Relaxed crystal structures

LaCd3As3 (Ama2), relaxed in r2SCAN+rVV10:
{"group": "Ama2", "cell": {"a": 21.376, "b": 7.664, "c": 4.427}, "sites": [["La", "4a", 0, 0, 0], ["Cd", "4b", 0.25, 0.1352, 0.405], ["Cd", "8c", 0.1277, 0.3351, 0.0058], ["As", "4b", 0.25, 0.3011, 0.903], ["As", "8c", 0.0797, 0.1673, 0.5021]]}

Cs2In2As2O (C2/m), relaxed in r2SCAN+rVV10:
{"group": "C2/m", "cell": {"a": 13.147, "b": 4.336, "c": 8.393, "beta": 121.08}, "sites": [["Cs", "4i", 0.4436, 0, 0.6815], ["In", "4i", 0.1755, 0, 0.0632], ["As", "4i", 0.1977, 0, 0.756], ["O", "2a", 0, 0, 0]]}

Ca8As5Br (I-4), relaxed in r2SCAN+rVV10:
{"group": "I-4", "cell": {"a": 8.936, "c": 8.911}, "sites": [["Ca", "8g", 0.0718, 0.3109, 0.9301], ["Ca", "8g", 0.0725, 0.1683, 0.3056], ["As", "2a", 0, 0, 0], ["As", "8g", 0.1333, 0.2489, 0.6182], ["Br", "2c", 0, 0.5, 0.25]]}

LaCd3As3 (P63/mmc), relaxed in r2SCAN+rVV10:
{"group": "P6_3/mmc", "cell": {"a": 4.426, "c": 21.527}, "sites": [["La", "2a", 0, 0, 0], ["Cd", "4f", "1/3", "2/3", 0.1266], ["Cd", "2d", "1/3", "2/3", 0.75], ["As", "4f", "1/3", "2/3", 0.5791], ["As", "2c", "1/3", "2/3", 0.25]]}
